Relaxed structures: F-43m GaN(100) on Fd-3m Si(111)

6 cells of GaN(100) on 5 of Si(111), with [011] along [1-21]; the film is strained by +4.6% and +0.7% in the plane and −2.9% along its normal. The learned potential PET-MAD placed the film on the substrate, for up to three pairs of terminations. DFT then relaxed up to 6 Å on each side of the interface, with the rest of the substrate held and the rest of the film rigid, and the same atoms of each slab alone.

The interface (54 Ga, 5 H, 54 N and 80 Si atoms), relaxed in r2SCAN+rVV10:
193
Lattice="0 6.6516 0 -9.6007 -3.3258 0 0 0 60.48" pbc="T T F"
H -9.589 -3.32 7.532
H -7.669 0.006 7.532
H -3.829 0.006 7.532
H -5.749 3.332 7.532
H -1.909 3.332 7.532
Si -9.592 -3.322 9.025
Si -7.672 0.004 9.025
Si -3.832 0.004 9.025
Si -5.752 3.33 9.025
Si -1.911 3.33 9.025
Si -7.673 -2.215 9.781
Si -9.593 1.111 9.781
Si -5.753 1.111 9.781
Si -1.913 1.111 9.781
Si -3.833 4.437 9.781
Si -7.671 -2.214 12.131
Si -9.591 1.112 12.131
Si -5.751 1.112 12.131
Si -1.911 1.112 12.131
Si -3.831 4.438 12.131
Si -9.591 -1.106 12.91
Si -5.751 -1.106 12.91
Si -7.671 2.22 12.91
Si -3.831 2.22 12.91
Si -1.911 5.546 12.91
Si -5.76 -1.109 15.257
Si -7.681 2.217 15.257
Si -3.84 2.217 15.257
Si 0 2.217 15.257
Si -1.92 5.543 15.257
Si -7.681 0 16.041
Si -3.84 0 16.041
Si 0 0 16.041
Si -5.76 3.326 16.041
Si -1.92 3.326 16.041
Si -7.681 0 18.392
Si -3.84 0 18.392
Si 0 0 18.392
Si -5.76 3.326 18.392
Si -1.92 3.326 18.392
Si -7.681 -2.217 19.176
Si -5.76 1.109 19.176
Si -1.92 1.109 19.176
Si -3.84 4.434 19.176
Si 0 4.434 19.176
Si -7.681 -2.217 21.528
Si -5.76 1.109 21.528
Si -1.92 1.109 21.528
Si -3.84 4.434 21.528
Si 0 4.434 21.528
Si -5.76 -1.109 22.312
Si -7.681 2.217 22.312
Si -3.84 2.217 22.312
Si 0 2.217 22.312
Si -1.92 5.543 22.312
Si -5.76 -1.109 24.664
Si -7.681 2.217 24.664
Si -3.84 2.217 24.664
Si 0 2.217 24.664
Si -1.92 5.543 24.664
Si -7.681 0 25.447
Si -3.84 0 25.447
Si 0 0 25.447
Si -5.76 3.326 25.447
Si -1.92 3.326 25.447
Si -7.705 0.021 27.813
Si -3.823 -0.019 27.772
Si -0.004 0.015 27.816
Si -5.787 3.308 27.772
Si -1.902 3.348 27.813
Si -5.735 1.078 28.535
Si -3.875 4.402 28.533
Si -7.675 -2.202 28.6
Si -1.936 1.123 28.598
Si -0.004 4.475 28.705
Si -7.653 -2.208 30.947
Si -5.643 1.02 30.853
Si -1.957 1.119 30.944
Si -3.965 4.346 30.851
Si -0.005 4.53 31.105
Si -0.008 2.193 31.717
Si -7.434 2.195 31.77
Si -2.184 5.523 31.77
Si -5.763 -1.121 31.869
Si -3.851 2.206 31.87
N -6.874 2.237 33.379
N -0.012 2.151 33.416
N -2.747 5.567 33.378
Ga -4.56 -1.111 34.112
Ga -5.062 2.215 34.114
Ga -8.377 2.228 34.501
Ga -1.246 5.555 34.502
Ga -8.15 -1.113 34.562
Ga -1.478 2.213 34.559
N -4.813 0.551 35.273
N -4.811 3.878 35.273
N -8.021 0.514 35.539
N -1.604 3.84 35.539
N -8.019 -2.728 35.558
N -1.606 0.599 35.558
Ga -6.354 0.541 36.498
Ga -3.274 0.565 36.503
Ga -6.35 3.891 36.503
Ga -3.27 3.867 36.498
Ga -0.012 0.587 36.677
Ga -0.012 3.852 36.666
N -6.375 -1.108 37.609
N -3.238 -1.111 37.583
N -6.387 2.215 37.583
N -3.249 2.218 37.609
N -0.012 2.222 37.724
N -0.012 5.542 37.658
Ga -7.97 -1.108 38.741
Ga -4.804 -1.109 38.73
Ga -7.979 2.216 38.723
Ga -4.821 2.217 38.73
Ga -1.655 2.218 38.741
Ga -1.646 5.542 38.724
N -8.012 -2.771 39.799
N -8.012 0.554 39.799
N -4.812 0.554 39.799
N -1.612 0.554 39.799
N -4.812 3.88 39.799
N -1.612 3.88 39.799
Ga -6.412 0.554 40.913
Ga -3.212 0.554 40.913
Ga -0.012 0.554 40.913
Ga -6.412 3.88 40.913
Ga -3.212 3.88 40.913
Ga -0.012 3.88 40.913
N -6.412 -1.109 41.983
N -3.212 -1.108 41.983
N -6.412 2.217 41.983
N -3.212 2.217 41.983
N -0.012 2.217 41.983
N -0.012 5.543 41.983
Ga -8.012 -1.109 43.097
Ga -4.812 -1.109 43.097
Ga -8.012 2.217 43.097
Ga -4.812 2.217 43.097
Ga -1.612 2.217 43.097
Ga -1.612 5.543 43.097
N -8.012 -2.771 44.167
N -8.012 0.554 44.167
N -4.812 0.554 44.167
N -1.612 0.554 44.167
N -4.812 3.88 44.167
N -1.612 3.88 44.167
Ga -6.412 0.554 45.282
Ga -3.212 0.554 45.282
Ga -0.012 0.554 45.282
Ga -6.412 3.88 45.282
Ga -3.212 3.88 45.282
Ga -0.012 3.88 45.282
N -6.412 -1.109 46.351
N -3.212 -1.108 46.351
N -6.412 2.217 46.351
N -3.212 2.217 46.351
N -0.012 2.217 46.351
N -0.012 5.543 46.351
Ga -8.012 -1.109 47.466
Ga -4.812 -1.109 47.466
Ga -8.012 2.217 47.466
Ga -4.812 2.217 47.466
Ga -1.612 2.217 47.466
Ga -1.612 5.543 47.466
N -8.011 -2.771 48.53
N -4.811 0.554 48.53
N -1.611 3.88 48.53
N -8.015 0.555 48.551
N -1.614 0.555 48.551
N -4.815 3.881 48.551
Ga -9.591 -2.771 49.638
Ga -6.391 0.555 49.638
Ga -3.234 0.555 49.644
Ga -6.435 3.881 49.644
Ga -3.191 3.881 49.638
Ga -0.034 3.881 49.644
N -6.412 -1.102 50.724
N -3.211 -1.112 50.723
N -6.411 2.214 50.723
N -3.212 2.224 50.724
N -0.011 2.214 50.723
N -0.011 5.549 50.724
Ga -4.806 -1.418 51.801
Ga -8.007 -0.798 51.805
Ga -8.006 1.908 51.801
Ga -1.606 1.908 51.801
Ga -4.807 2.527 51.805
Ga -1.606 5.853 51.805
N -8.08 0.556 52.982
N -1.68 0.556 52.982
N -4.88 3.882 52.982

The strained slab of F-43m GaN(100) alone (54 Ga and 54 N atoms), relaxed in r2SCAN+rVV10:
108
Lattice="0 6.6516 0 -9.6007 -3.3258 0 0 0 33.6" pbc="T T F"
N -3.218 -1.012 6.9
N -6.418 2.315 6.901
N -0.018 2.315 6.901
Ga -8.292 -1.114 8.1
Ga -4.545 -1.114 8.099
Ga -7.745 2.212 8.1
Ga -5.091 2.212 8.1
Ga -1.345 2.212 8.1
Ga -1.891 5.538 8.1
N -8.026 -2.772 9.158
N -8.011 0.554 9.158
N -4.825 0.554 9.158
N -1.611 0.554 9.158
N -4.811 3.88 9.158
N -1.625 3.88 9.158
Ga -6.418 0.54 10.275
Ga -0.018 0.54 10.275
Ga -3.218 0.573 10.263
Ga -6.418 3.898 10.263
Ga -3.218 3.865 10.275
Ga -0.018 3.898 10.263
N -6.418 -1.11 11.342
N -3.218 -1.104 11.334
N -6.418 2.221 11.335
N -3.218 2.216 11.343
N -0.017 2.221 11.334
N -0.018 5.542 11.343
Ga -8.024 -1.107 12.444
Ga -4.812 -1.107 12.444
Ga -8.013 2.219 12.444
Ga -4.824 2.219 12.444
Ga -1.612 2.219 12.444
Ga -1.623 5.545 12.444
N -8.018 -2.77 13.509
N -8.018 0.556 13.509
N -4.818 0.556 13.509
N -1.618 0.556 13.509
N -4.818 3.882 13.509
N -1.618 3.882 13.509
Ga -6.418 0.556 14.624
Ga -3.218 0.556 14.624
Ga -0.018 0.556 14.624
Ga -6.418 3.882 14.624
Ga -3.218 3.882 14.624
Ga -0.018 3.882 14.624
N -6.418 -1.107 15.693
N -3.218 -1.107 15.693
N -6.418 2.219 15.693
N -3.218 2.219 15.693
N -0.018 2.219 15.693
N -0.018 5.545 15.693
Ga -8.018 -1.107 16.808
Ga -4.818 -1.107 16.808
Ga -8.018 2.219 16.808
Ga -4.818 2.219 16.808
Ga -1.618 2.219 16.808
Ga -1.618 5.545 16.808
N -8.018 -2.77 17.878
N -8.018 0.556 17.878
N -4.818 0.556 17.878
N -1.618 0.556 17.878
N -4.818 3.882 17.878
N -1.618 3.882 17.878
Ga -6.418 0.556 18.992
Ga -3.218 0.556 18.992
Ga -0.018 0.556 18.992
Ga -6.418 3.882 18.992
Ga -3.218 3.882 18.992
Ga -0.018 3.882 18.992
N -6.418 -1.107 20.062
N -3.218 -1.107 20.062
N -6.418 2.219 20.062
N -3.218 2.219 20.062
N -0.018 2.219 20.062
N -0.018 5.545 20.062
Ga -8.018 -1.107 21.176
Ga -4.818 -1.107 21.176
Ga -8.018 2.219 21.176
Ga -4.818 2.219 21.176
Ga -1.618 2.219 21.176
Ga -1.618 5.545 21.176
N -8.017 -2.77 22.241
N -4.817 0.556 22.241
N -1.616 3.882 22.241
N -8.02 0.556 22.262
N -1.62 0.556 22.262
N -4.82 3.882 22.262
Ga -9.597 -2.769 23.349
Ga -6.397 0.557 23.349
Ga -3.196 3.883 23.349
Ga -3.24 0.556 23.355
Ga -6.44 3.882 23.355
Ga -0.04 3.882 23.355
N -6.417 -1.101 24.434
N -3.216 -1.11 24.433
N -6.417 2.216 24.433
N -3.217 2.225 24.434
N -0.016 2.216 24.433
N -0.017 5.551 24.434
Ga -4.812 -1.416 25.511
Ga -8.012 -0.797 25.515
Ga -8.012 1.909 25.511
Ga -1.611 1.909 25.511
Ga -4.812 2.529 25.515
Ga -1.612 5.855 25.515
N -8.086 0.558 26.692
N -1.685 0.558 26.692
N -4.886 3.884 26.692

The interface (54 Ga, 5 H, 54 N and 80 Si atoms), relaxed in r2SCAN+rVV10:
193
Lattice="0 6.6516 0 -9.6007 -3.3258 0 0 0 57.6" pbc="T T F"
H -9.589 -3.32 6.65
H -7.669 0.006 6.65
H -3.829 0.006 6.65
H -5.749 3.332 6.65
H -1.909 3.332 6.65
Si -9.592 -3.322 8.143
Si -7.672 0.004 8.143
Si -3.832 0.004 8.143
Si -5.752 3.33 8.143
Si -1.911 3.33 8.143
Si -7.673 -2.215 8.899
Si -9.593 1.111 8.899
Si -5.753 1.111 8.899
Si -1.913 1.111 8.899
Si -3.833 4.437 8.899
Si -7.671 -2.214 11.248
Si -9.591 1.112 11.248
Si -5.751 1.112 11.248
Si -1.911 1.112 11.248
Si -3.831 4.438 11.248
Si -9.591 -1.106 12.028
Si -5.751 -1.106 12.028
Si -7.671 2.22 12.028
Si -3.831 2.22 12.028
Si -1.911 5.546 12.028
Si -5.76 -1.109 14.375
Si -7.681 2.217 14.375
Si -3.84 2.217 14.375
Si 0 2.217 14.375
Si -1.92 5.543 14.375
Si -7.681 0 15.159
Si -3.84 0 15.159
Si 0 0 15.159
Si -5.76 3.326 15.159
Si -1.92 3.326 15.159
Si -7.681 0 17.51
Si -3.84 0 17.51
Si 0 0 17.51
Si -5.76 3.326 17.51
Si -1.92 3.326 17.51
Si -7.681 -2.217 18.294
Si -5.76 1.109 18.294
Si -1.92 1.109 18.294
Si -3.84 4.434 18.294
Si 0 4.434 18.294
Si -7.681 -2.217 20.646
Si -5.76 1.109 20.646
Si -1.92 1.109 20.646
Si -3.84 4.434 20.646
Si 0 4.434 20.646
Si -5.76 -1.109 21.43
Si -7.681 2.217 21.43
Si -3.84 2.217 21.43
Si 0 2.217 21.43
Si -1.92 5.543 21.43
Si -5.76 -1.109 23.782
Si -7.681 2.217 23.782
Si -3.84 2.217 23.782
Si 0 2.217 23.782
Si -1.92 5.543 23.782
Si -7.681 0 24.566
Si -3.84 0 24.566
Si 0 0 24.566
Si -5.76 3.326 24.566
Si -1.92 3.326 24.566
Si -7.736 0.037 26.935
Si -3.901 -0.005 26.894
Si -9.542 3.322 26.895
Si -5.711 3.361 26.934
Si -1.922 3.387 26.953
Si -1.922 1.087 27.435
Si -7.618 -2.184 27.692
Si -5.824 1.141 27.683
Si -3.827 4.492 27.816
Si -0.016 4.494 27.818
Si -1.927 0.68 29.672
Si -7.507 -2.399 30.045
Si -5.938 0.918 30.032
Si -3.813 4.37 30.213
Si -0.031 4.372 30.215
Si -3.756 2.011 30.314
Si -0.089 2.014 30.309
Si -5.596 -1.122 31.23
Si -7.847 2.204 31.24
Si -1.923 5.434 31.185
Ga -1.925 1.635 32.092
Ga -8.469 -1.767 32.272
Ga -5.006 1.564 32.264
N -5.211 -0.3 32.84
N -1.929 -0.284 32.755
N -8.251 3.024 32.849
N -8.289 -0.158 33.117
N -5.171 3.17 33.116
N -1.928 3.191 33.087
Ga -3.536 -0.368 33.976
Ga -0.324 6.283 33.98
Ga -6.743 -0.248 34.148
Ga -3.528 3.14 34.091
Ga -0.331 3.141 34.094
Ga -6.717 3.079 34.15
N -3.535 1.324 35.056
N -0.325 1.324 35.059
N -6.741 -1.919 35.191
N -6.717 1.406 35.19
N -3.533 4.763 35.168
N -0.326 4.762 35.171
Ga -8.364 -1.945 36.245
Ga -5.095 1.381 36.244
Ga -1.93 1.352 36.186
Ga -8.325 1.398 36.275
Ga -5.134 4.724 36.275
Ga -1.93 4.731 36.269
N -8.344 -0.279 37.308
N -5.13 -0.269 37.324
N -1.93 -0.268 37.321
N -5.116 3.047 37.308
N -1.93 3.031 37.276
N -8.33 3.057 37.324
Ga -6.73 -0.277 38.422
Ga -3.53 -0.277 38.422
Ga -6.73 3.049 38.422
Ga -3.53 3.049 38.422
Ga -0.329 3.049 38.422
Ga -0.329 6.375 38.422
N -6.73 -1.94 39.491
N -6.73 1.386 39.491
N -3.53 1.386 39.491
N -0.329 1.386 39.491
N -3.53 4.712 39.491
N -0.329 4.712 39.491
Ga -8.33 -1.94 40.606
Ga -8.33 1.386 40.606
Ga -5.13 1.386 40.606
Ga -1.929 1.386 40.606
Ga -5.13 4.712 40.606
Ga -1.929 4.712 40.606
N -8.33 -0.277 41.675
N -5.13 -0.277 41.675
N -1.929 -0.277 41.675
N -8.33 3.049 41.675
N -5.13 3.049 41.675
N -1.929 3.049 41.675
Ga -6.73 -0.277 42.79
Ga -3.53 -0.277 42.79
Ga -6.73 3.049 42.79
Ga -3.53 3.049 42.79
Ga -0.329 3.049 42.79
Ga -0.329 6.375 42.79
N -6.73 -1.94 43.86
N -6.73 1.386 43.86
N -3.53 1.386 43.86
N -0.329 1.386 43.86
N -3.53 4.712 43.86
N -0.329 4.712 43.86
Ga -8.33 -1.94 44.974
Ga -8.33 1.386 44.974
Ga -5.13 1.386 44.974
Ga -1.929 1.386 44.974
Ga -5.13 4.712 44.974
Ga -1.929 4.712 44.974
N -8.33 -0.277 46.044
N -5.13 -0.277 46.044
N -1.929 -0.277 46.044
N -8.33 3.049 46.044
N -5.13 3.049 46.044
N -1.929 3.049 46.044
Ga -6.729 -0.276 47.15
Ga -3.529 3.05 47.15
Ga -0.329 6.376 47.15
Ga -3.529 -0.275 47.151
Ga -6.729 3.051 47.151
Ga -0.329 3.051 47.151
N -6.731 -1.943 48.216
N -6.731 1.393 48.214
N -3.53 1.383 48.216
N -0.33 1.393 48.214
N -3.53 4.719 48.214
N -0.33 4.709 48.216
Ga -8.331 -1.937 49.334
Ga -8.33 1.387 49.334
Ga -5.131 1.389 49.334
Ga -1.929 1.387 49.334
Ga -5.129 4.712 49.334
Ga -1.931 4.714 49.334
N -8.401 -0.275 50.406
N -5.059 -0.275 50.4
N -2.001 -0.275 50.406
N -8.26 3.05 50.4
N -5.201 3.051 50.406
N -1.859 3.05 50.4
Ga -6.728 -0.28 50.956
Ga -3.528 3.046 50.956
Ga -0.328 6.371 50.956

The strained slab of F-43m GaN(100) alone (54 Ga and 54 N atoms), relaxed in r2SCAN+rVV10:
108
Lattice="0 6.6516 0 -9.6007 -3.3258 0 0 0 32" pbc="T T F"
Ga -8.33 -1.957 6.73
Ga -5.13 1.369 6.73
Ga -1.929 4.694 6.73
N -8.33 -0.259 7.24
N -5.13 -0.329 7.241
N -1.929 -0.259 7.24
N -8.33 2.997 7.24
N -1.929 2.997 7.24
N -5.13 3.067 7.24
Ga -6.73 -0.294 8.358
Ga -3.529 -0.294 8.358
Ga -6.73 3.031 8.358
Ga -3.53 3.032 8.357
Ga -0.329 3.032 8.358
Ga -0.33 6.358 8.358
N -6.72 -1.957 9.441
N -6.74 1.369 9.441
N -3.52 1.369 9.441
N -0.339 1.369 9.441
N -3.54 4.694 9.441
N -0.32 4.695 9.441
Ga -8.33 -1.957 10.545
Ga -5.13 1.369 10.545
Ga -1.93 4.694 10.545
Ga -8.33 1.369 10.55
Ga -1.93 1.369 10.55
Ga -5.13 4.694 10.55
N -8.33 -0.296 11.613
N -5.13 -0.292 11.613
N -1.93 -0.296 11.613
N -8.33 3.034 11.613
N -5.13 3.03 11.613
N -1.93 3.034 11.613
Ga -6.73 -0.294 12.72
Ga -3.53 -0.294 12.72
Ga -6.73 3.032 12.72
Ga -3.53 3.032 12.72
Ga -0.33 3.032 12.72
Ga -0.33 6.358 12.72
N -6.73 -1.957 13.79
N -6.73 1.369 13.79
N -3.53 1.369 13.79
N -0.33 1.369 13.79
N -3.53 4.695 13.79
N -0.33 4.695 13.79
Ga -8.33 -1.957 14.905
Ga -8.33 1.369 14.905
Ga -5.13 1.369 14.905
Ga -1.93 1.369 14.905
Ga -5.13 4.695 14.905
Ga -1.93 4.695 14.905
N -8.33 -0.294 15.974
N -5.13 -0.294 15.974
N -1.93 -0.294 15.974
N -8.33 3.032 15.974
N -5.13 3.032 15.974
N -1.93 3.032 15.974
Ga -6.73 -0.294 17.089
Ga -3.53 -0.294 17.089
Ga -6.73 3.032 17.089
Ga -3.53 3.032 17.089
Ga -0.33 3.032 17.089
Ga -0.33 6.358 17.089
N -6.73 -1.957 18.158
N -6.73 1.369 18.158
N -3.53 1.369 18.158
N -0.33 1.369 18.158
N -3.53 4.695 18.158
N -0.33 4.695 18.158
Ga -8.33 -1.957 19.273
Ga -8.33 1.369 19.273
Ga -5.13 1.369 19.273
Ga -1.93 1.369 19.273
Ga -5.13 4.695 19.273
Ga -1.93 4.695 19.273
N -8.33 -0.294 20.342
N -5.13 -0.294 20.342
N -1.93 -0.294 20.342
N -8.33 3.032 20.342
N -5.13 3.032 20.342
N -1.93 3.032 20.342
Ga -6.73 -0.293 21.448
Ga -3.529 -0.292 21.449
Ga -6.73 3.034 21.449
Ga -3.529 3.033 21.448
Ga -0.329 3.034 21.449
Ga -0.329 6.359 21.448
N -6.731 -1.96 22.515
N -6.731 1.376 22.513
N -3.531 1.366 22.515
N -0.331 1.375 22.513
N -3.531 4.701 22.513
N -0.33 4.692 22.515
Ga -8.331 -1.954 23.633
Ga -8.33 1.369 23.633
Ga -5.131 1.371 23.633
Ga -1.929 1.369 23.633
Ga -5.13 4.695 23.633
Ga -1.931 4.697 23.633
N -8.402 -0.292 24.704
N -5.06 -0.293 24.698
N -2.001 -0.292 24.704
N -8.26 3.033 24.698
N -5.201 3.034 24.704
N -1.859 3.033 24.698
Ga -6.729 -0.297 25.255
Ga -3.529 3.028 25.255
Ga -0.328 6.354 25.255
